Relaxed surfaces of Zr2CH (P3m1)

Miller indices refer to the conventional cell with roughly a = 3.4 Å, c = 5.4 Å. A slab's termination, or an adsorbate's site, needn't be the most stable one. Unless it was free, the lattice is the bulk crystal's, which may come from another functional.

A (0001) slab (3 C, 3 H and 6 Zr atoms, net moment 2 μB), relaxed in r2SCAN with the first 4 atoms held:
12
Lattice="3.3416 0 0 -1.6708 2.8939 0 0 0 29.3325" pbc="T T F"
Zr 0 1.929 12.967
C 1.671 0.965 14.223
Zr 0 0 15.528
H 0 1.929 16.366
Zr 0 1.929 7.539
C 1.671 0.965 8.754
Zr 0 0 10.062
H 0 1.929 10.906
Zr 0 1.929 18.437
C 1.671 0.965 19.712
Zr 0 0 20.952
H 0 1.929 21.97

A (01-11) slab (4 C, 4 H and 8 Zr atoms, net moment 1.7 μB), relaxed in r2SCAN with the first 8 atoms held:
16
Lattice="3.3416 0 0 -1.6708 6.1853 0 0 0 23.6401" pbc="T T F"
Zr 0 4.367 10.058
C 1.671 5.928 10.323
Zr 1.671 1.348 10.565
H 0 2.54 11.025
Zr 1.671 5.721 12.615
C 1.671 1.097 12.88
Zr 0 2.702 13.122
H 1.671 3.894 13.582
Zr 1.671 3.098 7.613
C 0 4.593 7.721
Zr 1.671 6.148 8.061
H 1.671 1.197 8.388
Zr 1.671 0.885 15.149
C 0 2.46 15.417
Zr 1.671 4.024 15.566
H 0 5.227 16.351

A (01-13) slab (7 C, 7 H and 14 Zr atoms, net moment 2.3 μB), relaxed in r2SCAN with the first 10 atoms held:
28
Lattice="3.3416 0 0 -1.6708 10.2595 0 0 0 25.5866" pbc="T T F"
Zr 0 4.894 10.78
C 1.671 3.382 11.37
Zr 0 1.897 11.919
H 0 8.606 12.126
Zr 1.671 7.343 12.321
C 0 5.831 12.912
Zr 1.671 4.346 13.461
H 0 0.795 13.668
Zr 0 9.792 13.863
C 1.671 8.28 14.454
H 1.671 1.335 7.353
Zr 0 0.025 7.845
C 0 8.769 8.277
Zr 1.671 7.408 8.912
H 0 3.733 8.96
Zr 1.671 2.444 9.277
C 0 0.959 9.836
Zr 0 9.717 10.445
H 1.671 6.132 10.514
Zr 0 6.752 15.031
H 1.671 3.245 15.19
Zr 0 1.968 15.349
C 1.671 0.481 15.989
Zr 1.671 9.273 16.505
Zr 1.671 4.393 16.816
H 0 5.714 16.903
C 0 2.946 17.481
Zr 1.671 1.52 17.97

A (01-12) slab (6 C, 6 H and 12 Zr atoms, net moment 0.6 μB), relaxed in r2SCAN with the first 8 atoms held:
24
Lattice="3.3416 0 0 0 7.9613 0 0 0 25.4725" pbc="T T F"
Zr 0 4.203 11.474
H 1.671 5.48 11.527
C 1.671 2.606 11.761
Zr 0 1.042 12.011
Zr 1.671 6.307 13.461
H 0 7.584 13.514
C 0 4.709 13.748
Zr 1.671 3.146 13.998
H 1.671 1.305 7.428
Zr 0 7.96 7.648
C 1.671 6.367 7.79
Zr 0 4.917 8.143
Zr 1.671 2.082 9.49
H 0 3.355 9.468
C 0 0.51 9.781
Zr 1.671 6.883 10.099
Zr 0 0.436 15.391
H 1.671 1.722 15.482
C 1.671 6.818 15.753
Zr 0 5.205 16.004
Zr 1.671 2.548 17.295
H 0 3.816 17.633
C 0 0.984 17.659
Zr 1.671 7.452 17.879

A (11-21) slab (7 C, 7 H and 14 Zr atoms, net moment 0.2 μB), relaxed in r2SCAN with the first 10 atoms held:
28
Lattice="5.7879 0 0 2.8939 5.7162 0 0 0 25.9399" pbc="T T F"
Zr 1.929 1.795 11.3
C 3.859 2.996 11.667
Zr 5.788 4.244 12.048
H 7.717 5.046 12.294
Zr 4.823 1.307 12.898
C 6.753 2.508 13.265
Zr 2.894 3.756 13.646
H 4.823 4.558 13.891
Zr 1.929 0.818 14.496
C 3.859 2.02 14.863
H 2.493 0.89 7.371
Zr 2.11 2.719 8.23
C 3.863 3.834 8.601
Zr 5.611 5.255 8.913
H 4.69 0.296 8.968
Zr 4.814 2.235 9.76
C 6.737 3.512 9.984
Zr 2.857 4.763 10.422
H 4.793 5.525 10.693
Zr 5.798 3.27 15.254
H 7.71 4.055 15.488
Zr 4.846 0.303 16.037
C 0.99 1.527 16.538
Zr 2.923 2.78 16.774
H 4.877 3.557 17.159
Zr 5.027 5.597 17.673
C 3.887 1.12 17.922
Zr 5.656 2.124 18.38

A (02-21) slab (8 C, 8 H and 16 Zr atoms, net moment 3.6 μB), relaxed in r2SCAN with the first 13 atoms held:
32
Lattice="3.3416 0 0 -1.6708 11.3096 0 0 0 26.0014" pbc="T T F"
C 1.671 5.25 10.909
Zr 0 6.759 11.507
Zr 1.671 9.814 11.696
H 1.671 7.816 12.225
C 0 11.275 12.308
Zr 0 1.474 12.906
Zr 1.671 4.53 13.095
H 1.671 2.532 13.624
C 0 5.991 13.706
Zr 1.671 7.499 14.305
Zr 0 10.555 14.494
H 0 8.557 15.023
C 0 0.706 15.105
Zr 1.671 3.051 7.741
H 1.671 1.078 7.973
C 0 4.464 8.095
Zr 1.671 5.916 8.771
Zr 0 9.079 9.013
H 0 7.056 9.357
C 1.671 10.441 9.509
Zr 1.671 0.718 10.015
Zr 0 3.718 10.355
H 0 1.71 10.791
Zr 1.671 2.212 15.68
Zr 0 5.331 15.957
H 0 3.286 16.453
C 1.671 6.822 16.492
Zr 0 8.28 16.993
Zr 1.671 11.234 17.244
C 1.671 1.399 17.914
H 1.671 9.229 18.033
Zr 0 2.785 18.374

A (11-23) slab (9 C, 9 H and 18 Zr atoms, net moment 1.9 μB), relaxed in r2SCAN with the first 15 atoms held:
36
Lattice="5.7879 0 0 2.8939 7.4167 0 0 0 25.8663" pbc="T T F"
C 0.965 1.933 10.977
H 1.929 4.642 11.194
Zr 4.823 7.295 11.36
Zr 2.894 2.895 11.859
C 3.859 0.804 12.209
H 4.823 3.513 12.426
Zr 7.717 6.166 12.592
Zr 5.788 1.766 13.091
C 3.859 7.091 13.44
H 1.929 2.384 13.657
Zr 4.823 5.036 13.823
Zr 2.894 0.636 14.322
C 6.753 5.962 14.672
H 4.823 1.254 14.889
Zr 1.929 3.907 15.054
H 2.752 0.88 7.492
Zr 4.893 3.388 7.819
Zr 5.75 6.352 8.392
C 6.707 4.248 8.563
H 7.685 6.873 8.633
Zr 1.904 2.161 8.937
Zr 2.844 5.168 9.419
C 3.851 3.05 9.723
H 4.787 5.776 10.005
Zr 4.832 0.965 10.119
Zr 5.764 4.014 10.688
Zr 2.903 6.913 15.554
C 3.875 4.844 15.957
H 1.966 0.139 16.188
Zr 4.809 2.807 16.375
Zr 5.839 5.795 16.71
C 6.796 3.768 17.128
H 7.689 6.497 17.415
Zr 1.899 1.746 17.485
Zr 2.854 4.668 17.95
C 3.589 2.692 18.119
